Relaxed surfaces of Pd5Ag3Au4 (P-4m2)

Miller indices refer to the conventional cell with roughly a = 4.0 Å, c = 12.2 Å. A slab's termination, or an adsorbate's site, needn't be the most stable one. Unless it was free, the lattice is the bulk crystal's, which may come from another functional.

A (113) slab (15 Ag, 20 Au and 25 Pd atoms), relaxed in r2SCAN:
60
Lattice="5.6671 0 0 2.8336 14.846 0 0 0 23.7281" pbc="T T F"
Au 2.852 1.677 7.176
Pd 5.687 1.671 7.245
Ag 1.415 4.196 7.162
Ag 4.259 4.182 7.158
Au 5.646 6.692 7.214
Au 4.229 9.157 7.217
Ag 5.67 11.602 7.165
Au 4.258 14.059 7.198
Pd 2.821 6.705 7.29
Pd 7.069 9.151 7.275
Pd 2.843 11.618 7.286
Pd 7.089 14.088 7.27
Pd 2.828 0.054 9.545
Ag 1.427 2.56 9.521
Ag 4.254 2.566 9.52
Au 2.836 5.051 9.539
Pd 5.676 5.051 9.516
Pd 5.662 9.993 9.546
Au 7.072 12.428 9.541
Au 5.671 0.054 9.556
Pd 4.247 7.52 9.556
Au 7.074 7.53 9.572
Ag 2.834 9.98 9.56
Pd 4.256 12.447 9.551
Ag 1.414 0.937 11.869
Ag 4.248 0.929 11.859
Pd 2.834 3.437 11.86
Au 5.667 3.433 11.854
Pd 1.416 5.887 11.858
Au 4.256 5.902 11.864
Pd 2.832 8.356 11.864
Ag 5.662 8.356 11.864
Au 4.256 10.81 11.864
Pd 7.083 10.825 11.87
Pd 2.834 13.276 11.868
Au 5.667 13.28 11.874
Au 2.837 1.812 14.172
Pd 5.662 1.812 14.183
Au 1.405 4.284 14.187
Pd 4.256 4.265 14.177
Ag 2.834 6.732 14.168
Pd 5.662 6.719 14.182
Pd 4.247 9.192 14.173
Au 7.074 9.182 14.156
Au 2.836 11.661 14.189
Pd 5.676 11.661 14.212
Ag 4.254 14.147 14.208
Ag 7.094 14.152 14.207
Pd 2.843 5.094 16.442
Pd 2.821 10.007 16.438
Pd 2.854 0.195 16.483
Pd 1.422 2.624 16.458
Au 4.258 2.653 16.53
Au 4.229 7.556 16.511
Pd 7.069 7.561 16.453
Au 5.646 10.02 16.514
Au 5.685 0.189 16.552
Ag 5.67 5.11 16.563
Ag 4.259 12.53 16.57
Ag 7.082 12.516 16.566

A (001) slab (3 Ag, 4 Au and 5 Pd atoms), relaxed in r2SCAN with the first 4 atoms held:
12
Lattice="4.0073 0 0 0 4.0073 0 0 0 24.5205" pbc="T T F"
Pd 2.004 0 11.272
Au 0 2.004 11.292
Pd 0 0 13.291
Ag 2.004 2.004 13.291
Ag 2.004 0 7.241
Ag 0 2.004 7.249
Pd 2.004 2.004 9.247
Au 0 0 9.265
Au 2.004 0 15.29
Pd 0 2.004 15.297
Au 0 0 17.325
Pd 2.004 2.004 17.254

A (112) slab (24 Ag, 32 Au and 40 Pd atoms), relaxed in r2SCAN:
96
Lattice="5.6671 0 0 0 26.852 0 0 0 24.675" pbc="T T F"
Ag 5.656 25.559 7.293
Pd 2.835 25.506 7.412
Pd 1.386 9.645 7.692
Au 4.238 9.677 7.663
Au 4.237 23.167 7.715
Pd 1.4 23.166 7.788
Au 5.656 7.267 8.029
Pd 2.831 7.298 8.119
Au 5.65 20.788 8.121
Pd 2.822 20.816 8.212
Ag 1.42 4.86 8.408
Ag 4.263 4.851 8.404
Ag 1.412 18.363 8.47
Ag 4.253 18.352 8.466
Au 2.856 2.446 8.849
Pd 0.009 2.447 8.94
Pd 0.009 15.927 8.935
Au 2.844 15.914 8.859
Au 1.408 13.516 9.238
Au 1.417 0.068 9.292
Pd 4.253 0.071 9.336
Pd 4.256 13.548 9.314
Pd 0 11.111 9.63
Ag 2.83 11.11 9.593
Ag 2.836 24.448 9.895
Pd 0.003 24.485 9.856
Au 1.417 8.62 10.188
Pd 4.253 8.609 10.179
Au 1.406 22.038 10.331
Pd 4.252 22.029 10.305
Pd 0.015 6.144 10.585
Au 2.841 6.144 10.618
Pd 0.003 19.606 10.668
Au 2.832 19.605 10.705
Ag 1.433 3.703 11.038
Ag 4.257 3.711 11.04
Ag 1.421 17.153 11.054
Ag 4.244 17.159 11.054
Pd 2.825 14.692 11.443
Au 0.011 1.246 11.497
Pd 2.839 1.245 11.473
Au -0.001 14.694 11.469
Pd 1.416 12.267 11.791
Au 4.25 12.252 11.807
Pd 1.419 25.695 11.961
Au 4.263 25.682 11.96
Pd 2.838 9.86 12.234
Ag 5.664 9.851 12.25
Pd 2.838 23.242 12.441
Ag 5.664 23.25 12.425
Pd 1.419 7.406 12.714
Au 4.263 7.42 12.716
Pd 1.416 20.835 12.884
Au 4.25 20.85 12.868
Au 0.011 5.004 13.178
Pd 2.839 5.005 13.202
Au -0.001 18.408 13.206
Pd 2.825 18.409 13.232
Ag 1.433 2.546 13.637
Ag 4.257 2.539 13.635
Ag 1.421 15.949 13.621
Ag 4.244 15.943 13.621
Pd 0.003 13.496 14.007
Au 2.832 13.497 13.97
Pd 0.015 0.105 14.09
Au 2.841 0.106 14.057
Au 1.406 11.064 14.344
Pd 4.252 11.073 14.37
Au 1.417 24.482 14.487
Pd 4.253 24.492 14.496
Pd 0.003 8.617 14.82
Ag 2.836 8.653 14.78
Pd 0 21.991 15.045
Ag 2.83 21.992 15.082
Pd 4.253 6.179 15.339
Au 1.417 6.181 15.383
Au 1.408 19.585 15.437
Pd 4.256 19.554 15.361
Pd 0.009 3.803 15.735
Pd 0.009 17.175 15.74
Au 2.856 3.804 15.826
Au 2.844 17.188 15.816
Ag 1.412 14.739 16.205
Ag 4.253 14.75 16.209
Ag 1.42 1.389 16.267
Ag 4.263 1.399 16.271
Pd 2.822 12.286 16.463
Au 5.65 12.314 16.554
Pd 2.831 25.804 16.556
Au 5.656 25.834 16.647
Pd 1.4 9.935 16.887
Au 4.237 9.935 16.96
Au 4.238 23.425 17.013
Pd 1.386 23.456 16.983
Pd 2.835 7.596 17.263
Ag 5.656 7.543 17.382

A (100) slab (9 Ag, 12 Au and 15 Pd atoms), relaxed in r2SCAN with the first 12 atoms held:
36
Lattice="4.0073 0 0 0 12.1713 0 0 0 24.4181" pbc="T T F"
Ag 2.004 0 11.207
Au 0 1.999 11.207
Pd 2.004 4.026 11.207
Ag 0 6.081 11.207
Pd 2.004 8.145 11.207
Pd 0 10.153 11.207
Pd 0 0 13.211
Pd 2.004 2.018 13.211
Au 0 4.03 13.211
Ag 2.004 6.091 13.211
Au 0 8.141 13.211
Au 2.004 10.173 13.211
Ag 0 6.083 7.138
Ag 2.004 0.003 7.159
Au 0 2.014 7.227
Pd 2.004 3.995 7.272
Pd 2.004 8.147 7.286
Pd 0 10.132 7.296
Pd 0 0.001 9.186
Pd 2.004 2.004 9.206
Au 0 4.046 9.207
Ag 2.004 6.081 9.177
Au 0 8.116 9.216
Au 2.004 10.184 9.211
Ag 2.004 0.002 15.197
Au 0 2 15.199
Pd 2.004 4.032 15.233
Ag 0 6.073 15.247
Pd 2.004 8.138 15.224
Pd 0 10.169 15.201
Pd 2.004 2.006 17.156
Au 0 3.987 17.215
Ag 2.004 6.082 17.248
Au 0 8.188 17.169
Au 2.004 10.199 17.208
Pd 0 12.169 17.151
